Relaxed structures from a DFT study of Ta on W's site at the 1/2⟨111⟩ edge dislocation in W (Im-3m)

They can include metastable forms and reference structures, such as a clean host or a free molecule. Learned potentials proposed many of the starting structures, and made any amorphous part.

The defect in the dipole's cell (TaW608), relaxed in PBEsol with the first 430 atoms held:
609
Lattice="39.8148 0 0 0.4843 31.2347 -2.5757 0 0 7.7272" pbc="T T T"
W 0.711 15.689 -1.291
W 3.355 15.82 -1.294
W 16.659 15.759 -1.286
W 6.01 15.929 -1.294
W 14.012 15.882 -1.284
W 8.679 15.984 -1.291
W 11.351 15.967 -1.287
W 27.293 19.743 -1.307
W 29.903 19.706 -1.28
W 32.508 19.807 -1.268
W 24.691 19.888 -1.308
W 22.074 20.048 -1.298
W 35.114 19.969 -1.275
W 37.748 20.111 -1.284
W 0.592 20.234 -1.29
W 19.429 20.182 -1.291
W 3.272 20.339 -1.292
W 16.762 20.297 -1.286
W 5.967 20.417 -1.292
W 11.377 20.444 -1.288
W 14.076 20.389 -1.286
W 8.672 20.455 -1.29
W 28.317 24.322 -1.302
W 25.301 24.433 -1.316
W 34.634 24.493 -1.264
W 22.467 24.559 -1.307
W 37.432 24.606 -1.277
W 0.388 24.712 -1.285
W 19.688 24.675 -1.297
W 3.152 24.807 -1.289
W 16.925 24.777 -1.291
W 5.909 24.88 -1.291
W 8.663 24.918 -1.29
W 11.415 24.911 -1.289
W 14.168 24.861 -1.289
W 28.538 28.661 -1.29
W 31.413 28.692 -1.287
W 25.661 28.755 -1.287
W 34.294 28.822 -1.287
W 22.781 28.905 -1.29
W 19.92 29.047 -1.291
W 37.164 28.962 -1.287
W 40.011 29.091 -1.287
W 3.028 29.21 -1.289
W 17.08 29.177 -1.29
W 5.849 29.31 -1.29
W 14.257 29.289 -1.29
W 8.653 29.368 -1.291
W 11.45 29.361 -1.29
W 31.744 24.36 -1.244
W 5.374 9.097 -0.057
W 7.901 9.272 -0.063
W 26.541 22.045 -0.076
W 0.574 0.068 -0.001
W 17.627 0.074 -0.002
W 3.426 0.197 -0.001
W 14.772 0.211 -0.003
W 6.273 0.311 -0.003
W 11.928 0.324 0
W 9.102 0.365 -0.002
W 37.372 4.295 -0.003
W 0.37 4.408 -0.006
W 3.21 4.536 -0.01
W 14.991 4.553 0.006
W 6.105 4.687 -0.01
W 12.079 4.715 -0.001
W 9.093 4.819 0
W 37.193 8.722 -0.002
W 39.901 8.827 -0.008
W 2.76 8.949 -0.023
W 10.375 9.293 0.041
W 37.052 13.234 0.002
W 39.701 13.363 0
W 2.523 13.502 -0.004
W 5.157 13.643 -0.005
W 7.801 13.742 -0.004
W 13.098 13.666 0.002
W 10.452 13.753 0
W 31.679 17.526 0.002
W 34.318 17.644 0.003
W 36.952 17.787 0.001
W 18.472 17.949 0.001
W 39.592 17.923 -0.003
W 2.43 18.047 -0.005
W 5.097 18.148 -0.005
W 15.82 18.071 0.002
W 7.779 18.21 -0.003
W 10.468 18.217 0
W 13.151 18.166 0.002
W 29.042 21.943 -0.008
W 23.981 22.227 -0.038
W 34.084 22.199 0.041
W 36.724 22.337 0.015
W 21.334 22.366 -0.014
W 18.644 22.481 -0.005
W 39.41 22.452 0.003
W 2.308 22.552 -0.002
W 5.031 22.632 -0.004
W 15.933 22.578 -0.001
W 7.758 22.681 -0.003
W 10.486 22.687 -0.001
W 13.212 22.651 0
W 27.516 26.477 0.012
W 30.499 26.459 -0.01
W 24.566 26.638 -0.007
W 33.462 26.607 0.008
W 21.699 26.785 -0.009
W 36.336 26.751 0.008
W 18.875 26.91 -0.005
W 39.164 26.873 0.003
W 2.158 26.983 0
W 16.072 27.02 -0.002
W 4.952 27.076 -0.002
W 7.733 27.134 -0.003
W 10.508 27.145 -0.002
W 13.285 27.104 -0.001
W 33.269 30.965 0
W 36.119 31.087 -0.002
W 38.972 31.217 -0.001
W 12.895 9.13 0.063
W 31.534 22.019 0.076
W 7.845 6.914 1.249
W 36.509 2.071 1.286
W 39.346 2.193 1.285
W 2.385 2.325 1.284
W 13.895 2.44 1.286
W 5.261 2.468 1.286
W 8.141 2.579 1.282
W 11.014 2.568 1.288
W 36.365 6.465 1.286
W 39.13 6.564 1.281
W 2.091 6.674 1.271
W 4.908 6.789 1.259
W 14.248 6.765 1.31
W 11.331 6.902 1.325
W 36.219 10.936 1.29
W 38.894 11.047 1.287
W 1.731 11.175 1.279
W 4.355 11.326 1.27
W 14.775 11.3 1.302
W 6.958 11.479 1.267
W 9.565 11.543 1.288
W 12.173 11.461 1.306
W 36.124 15.464 1.291
W 38.766 15.598 1.287
W 1.592 15.734 1.284
W 14.896 15.844 1.292
W 4.239 15.86 1.281
W 12.24 15.945 1.29
W 6.899 15.955 1.283
W 9.57 15.986 1.287
W 28.16 19.714 1.275
W 30.771 19.728 1.302
W 25.556 19.831 1.266
W 33.374 19.86 1.307
W 22.949 19.998 1.275
W 35.988 20.02 1.298
W 20.313 20.139 1.283
W 38.631 20.154 1.289
W 1.483 20.271 1.284
W 17.653 20.261 1.288
W 4.169 20.369 1.283
W 6.868 20.435 1.285
W 12.278 20.431 1.289
W 14.973 20.361 1.29
W 9.574 20.457 1.287
W 29.625 24.324 1.299
W 26.275 24.381 1.25
W 32.724 24.407 1.321
W 23.402 24.52 1.266
W 35.573 24.531 1.308
W 20.612 24.637 1.277
W 38.357 24.643 1.295
W 1.309 24.746 1.289
W 17.845 24.745 1.283
W 4.072 24.835 1.286
W 15.086 24.836 1.286
W 6.828 24.898 1.285
W 9.58 24.921 1.286
W 12.332 24.899 1.287
W 26.622 28.713 1.289
W 29.496 28.659 1.29
W 32.372 28.73 1.287
W 23.739 28.855 1.287
W 35.253 28.87 1.289
W 20.871 29.001 1.285
W 38.115 29.006 1.289
W 1.141 29.131 1.288
W 18.025 29.135 1.285
W 3.97 29.246 1.286
W 6.786 29.336 1.285
W 12.383 29.343 1.285
W 15.196 29.255 1.286
W 9.586 29.374 1.285
W 3.644 8.994 2.544
W 6.228 9.16 2.504
W 8.746 9.3 2.54
W 27.375 21.99 2.507
W 24.843 22.174 2.525
W 18.579 0.028 2.575
W 1.525 0.112 2.575
W 4.377 0.238 2.574
W 15.724 0.166 2.573
W 7.218 0.338 2.571
W 12.874 0.291 2.574
W 10.042 0.362 2.574
W 35.505 4.226 2.575
W 38.308 4.331 2.572
W 1.313 4.449 2.568
W 4.167 4.583 2.566
W 7.089 4.737 2.574
W 13.058 4.661 2.581
W 10.076 4.81 2.566
W 38.098 8.755 2.572
W 0.982 8.865 2.564
W 13.754 9.07 2.625
W 11.222 9.255 2.642
W 37.936 13.276 2.577
W 0.766 13.408 2.574
W 3.401 13.55 2.571
W 13.976 13.623 2.578
W 6.037 13.683 2.571
W 11.336 13.732 2.577
W 8.685 13.758 2.573
W 32.56 17.559 2.578
W 35.196 17.692 2.578
W 37.831 17.834 2.575
W 19.353 17.905 2.576
W 0.66 17.966 2.572
W 16.705 18.033 2.577
W 3.317 18.084 2.57
W 14.043 18.138 2.578
W 5.99 18.174 2.571
W 8.675 18.219 2.573
W 11.364 18.205 2.576
W 29.852 21.943 2.608
W 32.369 22.081 2.645
W 34.953 22.248 2.605
W 22.222 22.323 2.556
W 19.544 22.444 2.569
W 37.614 22.377 2.585
W 0.498 22.487 2.577
W 16.838 22.548 2.574
W 3.215 22.581 2.572
W 14.12 22.63 2.576
W 5.939 22.653 2.572
W 8.667 22.688 2.573
W 11.395 22.68 2.575
W 28.518 26.434 2.583
W 31.505 26.505 2.575
W 25.536 26.583 2.568
W 22.649 26.739 2.566
W 34.427 26.659 2.583
W 37.282 26.793 2.581
W 19.814 26.871 2.57
W 40.102 26.911 2.577
W 3.09 27.016 2.574
W 17.005 26.986 2.572
W 5.88 27.1 2.573
W 8.658 27.144 2.573
W 11.433 27.137 2.574
W 14.212 27.08 2.574
W 34.218 31.004 2.575
W 37.07 31.13 2.574
W 3.022 6.712 3.841
W 5.87 6.835 3.829
W 5.223 11.382 3.842
W 7.826 11.514 3.846
W 26.424 19.783 3.842
W 23.821 19.945 3.847
W 27.263 24.342 3.824
W 24.346 24.479 3.839
W 21.538 24.598 3.849
W 34.625 1.996 3.863
W 37.454 2.111 3.861
W 0.48 2.236 3.86
W 3.342 2.372 3.86
W 14.856 2.39 3.862
W 6.223 2.512 3.862
W 11.973 2.532 3.86
W 9.099 2.584 3.859
W 37.286 6.497 3.86
W 0.238 6.599 3.854
W 8.96 6.919 3.85
W 12.319 6.864 3.899
W 37.113 10.971 3.865
W 39.78 11.088 3.86
W 2.609 11.222 3.852
W 13.041 11.413 3.883
W 10.437 11.53 3.874
W 34.358 15.382 3.868
W 37.005 15.508 3.865
W 39.646 15.643 3.862
W 2.473 15.778 3.858
W 15.778 15.802 3.867
W 5.124 15.897 3.857
W 13.127 15.916 3.867
W 7.788 15.974 3.86
W 10.46 15.981 3.864
W 29.031 19.7 3.86
W 31.639 19.763 3.882
W 34.242 19.916 3.879
W 21.195 20.095 3.856
W 36.866 20.067 3.87
W 18.542 20.222 3.863
W 39.518 20.195 3.863
W 2.377 20.306 3.859
W 15.868 20.331 3.865
W 5.068 20.395 3.859
W 7.77 20.447 3.861
W 13.178 20.412 3.865
W 10.476 20.453 3.863
W 30.748 24.329 3.899
W 33.686 24.453 3.89
W 36.505 24.568 3.879
W 18.767 24.71 3.857
W 39.28 24.678 3.868
W 2.231 24.778 3.863
W 16.005 24.808 3.861
W 4.99 24.859 3.861
W 7.746 24.911 3.861
W 10.498 24.919 3.862
W 13.25 24.882 3.862
W 27.58 28.676 3.862
W 30.454 28.664 3.868
W 24.7 28.804 3.863
W 33.333 28.774 3.864
W 36.209 28.917 3.865
W 21.824 28.954 3.861
W 39.063 29.049 3.864
W 18.971 29.092 3.86
W 2.086 29.171 3.863
W 16.137 29.217 3.861
W 4.91 29.28 3.861
W 13.319 29.319 3.861
W 7.72 29.356 3.861
W 10.518 29.371 3.861
W 16.676 0.12 5.149
W 5.325 0.277 5.149
W 13.822 0.253 5.149
W 8.161 0.356 5.148
W 36.438 4.259 5.149
W 39.246 4.369 5.146
W 2.259 4.491 5.142
W 5.133 4.634 5.141
W 11.078 4.768 5.137
W 39.001 8.79 5.146
W 1.873 8.905 5.135
W 4.513 9.043 5.108
W 7.064 9.223 5.073
W 1.645 13.455 5.149
W 4.278 13.598 5.146
W 6.918 13.717 5.147
W 38.711 17.879 5.149
W 1.544 18.008 5.147
W 4.206 18.118 5.146
W 6.884 18.195 5.147
W 28.222 21.951 5.107
W 25.703 22.115 5.086
W 23.107 22.277 5.124
W 20.442 22.406 5.141
W 17.742 22.515 5.148
W 4.122 22.608 5.147
W 6.848 22.669 5.148
W 29.501 26.424 5.149
W 23.604 26.691 5.143
W 20.755 26.829 5.144
W 17.939 26.949 5.147
W 6.806 27.119 5.148
W 9.583 27.148 5.149
W 15.141 27.052 5.149
W 39.438 0.025 5.15
W 2.475 0.155 5.151
W 10.984 0.347 5.151
W 14.028 4.606 5.156
W 8.095 4.783 5.159
W 12.057 9.2 5.225
W 9.556 9.3 5.156
W 36.167 13.195 5.154
W 38.819 13.319 5.152
W 14.854 13.577 5.154
W 12.218 13.703 5.154
W 9.568 13.762 5.15
W 33.439 17.599 5.154
W 36.074 17.739 5.153
W 17.589 17.992 5.153
W 14.932 18.106 5.154
W 9.572 18.221 5.15
W 12.259 18.189 5.153
W 30.696 21.97 5.212
W 33.223 22.145 5.207
W 35.836 22.293 5.172
W 38.511 22.415 5.157
W 1.403 22.52 5.151
W 15.027 22.606 5.151
W 9.577 22.69 5.15
W 12.304 22.668 5.151
W 26.515 26.529 5.15
W 32.489 26.555 5.159
W 35.384 26.706 5.16
W 38.225 26.834 5.155
W 1.223 26.947 5.152
W 4.022 27.047 5.15
W 12.358 27.123 5.15
W 32.322 30.931 5.152
W 35.168 31.045 5.15
W 38.021 31.173 5.15
W 35.567 2.032 6.438
W 38.399 2.151 6.436
W 1.431 2.28 6.436
W 15.814 2.339 6.439
W 4.301 2.42 6.437
W 12.933 2.49 6.436
W 7.182 2.55 6.436
W 10.057 2.582 6.439
W 38.208 6.53 6.435
W 1.163 6.636 6.426
W 3.961 6.749 6.413
W 6.849 6.882 6.393
W 38.005 11.008 6.439
W 0.849 11.131 6.433
W 3.483 11.273 6.424
W 6.089 11.435 6.417
W 8.694 11.537 6.429
W 35.241 15.422 6.443
W 37.886 15.553 6.44
W 13.293 6.811 6.466
W 10.273 6.922 6.451
W 13.906 11.357 6.457
W 11.304 11.501 6.455
W 19.298 15.623 -1.289
W 26.24 4.117 0
W 29.015 4.093 0.001
W 31.791 4.122 0.001
W 23.454 4.191 -0.001
W 34.574 4.195 -0.001
W 20.655 4.294 0.001
W 17.839 4.415 0.005
W 23.567 8.638 0.002
W 26.299 8.575 0.01
W 29.024 8.553 -0.001
W 31.749 8.574 0
W 34.474 8.634 0.001
W 20.851 8.729 0.004
W 18.154 8.838 0.008
W 15.489 8.968 0.026
W 29.026 13.025 0.001
W 31.714 13.049 0.002
W 23.664 13.138 -0.006
W 26.34 13.059 -0.002
W 34.39 13.124 0.003
W 21.006 13.253 -0.004
W 18.363 13.385 -0.001
W 15.731 13.528 0.002
W 26.379 17.541 -0.005
W 29.028 17.482 -0.001
W 23.742 17.668 -0.005
W 21.111 17.814 -0.002
W 27.611 30.896 -0.001
W 30.435 30.885 0.001
W 24.773 30.99 0
W 21.919 31.123 0
W 25.276 1.925 1.288
W 28.079 1.87 1.288
W 30.876 1.886 1.288
W 22.456 2.025 1.288
W 33.685 1.962 1.288
W 19.622 2.151 1.288
W 16.77 2.29 1.288
W 28.103 6.322 1.286
W 30.852 6.332 1.287
W 22.586 6.433 1.29
W 25.346 6.357 1.286
W 33.606 6.383 1.288
W 19.827 6.533 1.293
W 17.057 6.646 1.301
W 25.418 10.835 1.284
W 28.124 10.793 1.285
W 30.828 10.797 1.288
W 33.529 10.848 1.29
W 22.724 10.916 1.286
W 20.052 11.023 1.287
W 17.4 11.15 1.293
W 25.469 15.328 1.282
W 28.137 15.264 1.285
W 30.809 15.27 1.29
W 33.473 15.346 1.292
W 22.817 15.444 1.282
W 20.177 15.577 1.285
W 17.539 15.714 1.289
W 27.163 4.106 2.576
W 29.939 4.098 2.576
W 32.716 4.143 2.576
W 24.382 4.16 2.574
W 21.588 4.256 2.575
W 18.779 4.372 2.579
W 15.945 4.505 2.583
W 24.469 8.614 2.562
W 27.203 8.563 2.569
W 29.931 8.556 2.572
W 32.657 8.59 2.577
W 21.753 8.696 2.576
W 35.382 8.661 2.576
W 19.05 8.8 2.582
W 16.374 8.922 2.593
W 27.232 13.039 2.574
W 29.922 13.026 2.577
W 24.551 13.109 2.57
W 32.607 13.069 2.578
W 21.889 13.214 2.57
W 35.28 13.158 2.579
W 19.242 13.34 2.573
W 16.608 13.479 2.577
W 27.261 17.512 2.572
W 29.912 17.486 2.576
W 24.62 17.622 2.571
W 21.989 17.766 2.573
W 28.553 30.88 2.576
W 31.377 30.904 2.578
W 25.721 30.952 2.575
W 22.871 31.077 2.577
W 20.016 31.216 2.575
W 26.212 1.899 3.864
W 29.01 1.869 3.864
W 31.81 1.906 3.864
W 23.398 1.988 3.863
W 20.568 2.108 3.865
W 17.723 2.243 3.864
W 26.269 6.332 3.855
W 29.019 6.32 3.862
W 31.769 6.345 3.864
W 23.506 6.404 3.863
W 34.525 6.407 3.863
W 20.746 6.496 3.865
W 17.983 6.607 3.873
W 15.191 6.724 3.884
W 26.322 10.826 3.853
W 29.025 10.789 3.861
W 31.729 10.809 3.865
W 23.621 10.886 3.859
W 34.427 10.874 3.866
W 20.94 10.987 3.861
W 18.282 11.105 3.867
W 15.647 11.247 3.875
W 26.357 15.3 3.859
W 29.027 15.257 3.862
W 31.698 15.289 3.866
W 23.7 15.402 3.857
W 21.056 15.532 3.86
W 18.418 15.668 3.864
Ta 25.384 8.592 5.149
W 28.126 8.556 5.15
W 25.445 13.082 5.147
W 22.774 13.177 5.146
W 20.124 13.296 5.148
W 28.144 17.491 5.149
W 25.499 17.578 5.147
W 22.865 17.717 5.147
W 26.667 30.919 5.15
W 25.311 4.135 5.151
W 28.091 4.095 5.152
W 30.864 4.107 5.152
W 22.52 4.221 5.15
W 33.644 4.167 5.151
W 19.718 4.332 5.154
W 16.895 4.459 5.158
W 30.838 8.562 5.151
W 33.567 8.611 5.153
W 22.646 8.666 5.15
W 36.288 8.691 5.151
W 19.951 8.763 5.155
W 17.261 8.878 5.164
W 14.616 9.017 5.188
W 28.13 13.03 5.151
W 30.818 13.034 5.153
W 33.5 13.094 5.154
W 17.485 13.431 5.151
W 30.796 17.5 5.153
W 20.233 17.86 5.151
W 29.494 30.877 5.152
W 23.822 31.033 5.152
W 20.967 31.169 5.151
W 27.146 1.881 6.44
W 29.944 1.873 6.44
W 32.747 1.932 6.439
W 24.338 1.954 6.439
W 21.514 2.067 6.44
W 18.674 2.196 6.44
W 27.185 6.329 6.439
W 29.937 6.322 6.44
W 24.422 6.37 6.446
W 32.687 6.362 6.439
W 35.445 6.435 6.438
W 21.667 6.465 6.443
W 18.906 6.569 6.446
W 27.221 10.803 6.438
W 29.927 10.792 6.44
W 32.629 10.826 6.441
W 21.831 10.949 6.437
W 24.515 10.868 6.442
W 35.324 10.904 6.442
W 19.166 11.063 6.44
W 16.522 11.196 6.448
W 27.246 15.278 6.436
W 29.918 15.26 6.44
W 32.586 15.314 6.443
W 24.584 15.363 6.433
W 21.937 15.486 6.435
W 16.128 6.685 6.456

The defect in the perfect supercell (TaW215), relaxed in PBEsol with the first 40 atoms held:
216
Lattice="21.8559 0 0 10.9279 20.0759 3.8636 0 0 7.7272" pbc="T T T"
W 13.66 0 0
W 14.571 0 2.576
W 14.571 8.923 2.576
W 9.107 13.384 2.576
W 11.839 13.384 2.576
W 14.571 13.384 2.576
W 17.303 13.384 2.576
W 13.66 2.231 3.864
W 13.66 6.692 3.864
W 13.66 11.153 3.864
W 21.856 15.615 3.864
W 24.588 15.615 3.864
W 27.32 15.615 3.864
W 12.749 0 5.152
W 12.749 8.923 5.152
W 10.017 13.384 5.152
W 12.749 13.384 5.152
W 15.481 13.384 5.152
W 18.213 13.384 5.152
W 23.677 17.845 5.152
W 26.409 17.845 5.152
W 11.839 11.153 6.439
W 14.571 11.153 6.439
W 20.035 15.615 6.439
W 22.767 15.615 6.439
W 25.499 15.615 6.439
W 28.231 15.615 6.439
W 13.66 8.923 7.727
W 10.928 13.384 7.727
W 13.66 13.384 7.727
W 16.392 13.384 7.727
W 24.588 17.845 7.727
W 12.749 11.153 9.015
W 15.481 11.153 9.015
W 20.945 15.615 9.015
W 23.677 15.615 9.015
W 26.409 15.615 9.015
W 29.141 15.615 9.015
W 22.767 17.845 10.303
W 25.499 17.845 10.303
W 8.197 -0.001 0.001
W 10.929 0 0
W 16.391 0 0.001
W 19.123 -0.001 0.001
W 1.817 2.218 1.297
W 4.556 2.228 1.29
W 7.29 2.227 1.29
W 10.018 2.231 1.288
W 12.75 2.23 1.288
W 15.481 2.231 1.289
W 18.212 2.23 1.289
W 20.942 2.229 1.291
W 4.557 6.696 1.29
W 7.289 6.695 1.289
W 10.018 6.692 1.288
W 12.75 6.692 1.288
W 15.481 6.692 1.288
W 18.212 6.693 1.289
W 20.942 6.695 1.291
W 23.672 6.705 1.296
W 0.91 0 2.576
W 9.108 -0.001 2.576
W 11.839 0 2.576
W 17.302 -0.001 2.576
W 20.033 -0.001 2.576
W 3.651 4.462 2.589
W 6.38 4.461 2.576
W 9.109 4.462 2.575
W 11.839 4.461 2.576
W 14.57 4.461 2.576
W 17.302 4.462 2.576
W 20.032 4.462 2.58
W 22.765 4.462 2.582
W 6.377 8.925 2.578
W 9.108 8.924 2.576
W 11.839 8.923 2.576
W 17.302 8.923 2.576
W 20.034 8.925 2.576
W 22.766 8.924 2.575
W 25.501 8.927 2.578
W 20.034 13.385 2.576
W 22.767 13.385 2.576
W 25.499 13.386 2.576
W 28.231 13.385 2.576
W 2.732 2.227 3.865
W 5.469 2.228 3.863
W 8.198 2.23 3.864
W 10.929 2.231 3.864
W 16.391 2.231 3.865
W 19.122 2.23 3.865
W 21.852 2.228 3.867
W 5.469 6.695 3.863
W 8.198 6.693 3.863
W 10.929 6.692 3.864
W 16.391 6.692 3.864
W 19.122 6.693 3.865
W 21.852 6.696 3.866
W 24.588 6.697 3.865
W 8.197 11.154 3.864
W 10.929 11.154 3.864
W 16.391 11.154 3.864
W 19.123 11.155 3.864
W 21.855 11.156 3.864
W 24.588 11.154 3.864
W 27.321 11.156 3.864
W 10.928 15.614 3.864
W 13.66 15.614 3.864
W 16.392 15.614 3.864
W 19.124 15.614 3.864
W 30.052 15.615 3.864
W 10.925 20.073 3.863
W 13.66 20.072 3.865
W 16.395 20.073 3.866
W 4.556 4.461 5.149
W 7.289 4.462 5.149
W 23.67 4.462 5.141
W 4.554 -0.001 5.154
W 7.287 -0.002 5.152
W 10.018 -0.001 5.152
W 15.481 0 5.152
W 18.212 -0.001 5.152
W 10.018 4.462 5.152
W 12.75 4.462 5.152
W 15.481 4.462 5.152
W 18.212 4.462 5.153
W 20.941 4.462 5.154
W 7.287 8.924 5.152
W 10.018 8.923 5.152
W 15.481 8.923 5.152
W 18.212 8.924 5.152
W 20.944 8.926 5.151
W 23.675 8.927 5.15
W 26.41 8.924 5.153
W 7.286 13.385 5.152
W 20.945 13.385 5.152
W 23.678 13.385 5.152
W 26.409 13.385 5.152
W 10.017 17.845 5.152
W 12.75 17.844 5.152
W 15.482 17.844 5.152
W 18.215 17.844 5.152
W 20.946 17.845 5.152
W 29.141 17.845 5.152
W 3.648 2.218 6.433
W 6.379 2.229 6.439
W 9.108 2.23 6.439
W 11.839 2.231 6.44
W 14.57 2.23 6.44
W 17.302 2.231 6.441
W 20.031 2.228 6.44
W 22.764 2.228 6.44
W 3.648 6.706 6.433
W 6.379 6.694 6.438
W 9.108 6.693 6.44
W 11.839 6.692 6.439
W 14.57 6.693 6.44
W 17.302 6.692 6.441
W 20.031 6.696 6.439
W 22.764 6.696 6.44
W 6.375 11.154 6.44
W 9.107 11.154 6.44
W 17.302 11.154 6.44
W 20.033 11.155 6.44
W 22.766 11.155 6.439
W 25.499 11.155 6.44
W 9.106 15.614 6.439
W 11.839 15.614 6.44
W 14.57 15.614 6.44
W 17.303 15.614 6.44
W 14.573 20.073 6.442
W 17.305 20.073 6.441
Ta 2.732 4.462 7.729
W 5.482 4.461 7.728
W 8.197 4.462 7.727
W 10.93 4.461 7.728
W 13.66 4.461 7.728
W 16.39 4.462 7.728
W 19.124 4.462 7.729
W 21.839 4.462 7.729
W 5.467 8.926 7.729
W 8.197 8.924 7.728
W 10.929 8.923 7.727
W 16.392 8.923 7.728
W 19.123 8.924 7.728
W 21.854 8.926 7.726
W 24.588 8.928 7.728
W 8.196 13.384 7.728
W 19.124 13.385 7.727
W 21.856 13.385 7.727
W 24.588 13.385 7.727
W 27.32 13.385 7.727
W 10.928 17.843 7.728
W 13.66 17.845 7.728
W 16.393 17.843 7.728
W 19.125 17.844 7.728
W 21.857 17.845 7.727
W 27.319 17.845 7.727
W 30.051 17.845 7.727
W 7.287 11.155 9.015
W 10.018 11.154 9.015
W 18.213 11.154 9.015
W 20.945 11.155 9.015
W 23.677 11.155 9.016
W 26.41 11.155 9.016
W 10.017 15.614 9.015
W 12.749 15.614 9.016
W 15.481 15.614 9.015
W 18.213 15.614 9.016
W 12.747 20.073 9.015
W 31.872 20.074 9.014
W 11.838 17.844 10.303
W 14.571 17.844 10.303
W 17.303 17.845 10.303
W 20.035 17.845 10.303
W 28.23 17.845 10.303
W 30.962 17.844 10.303
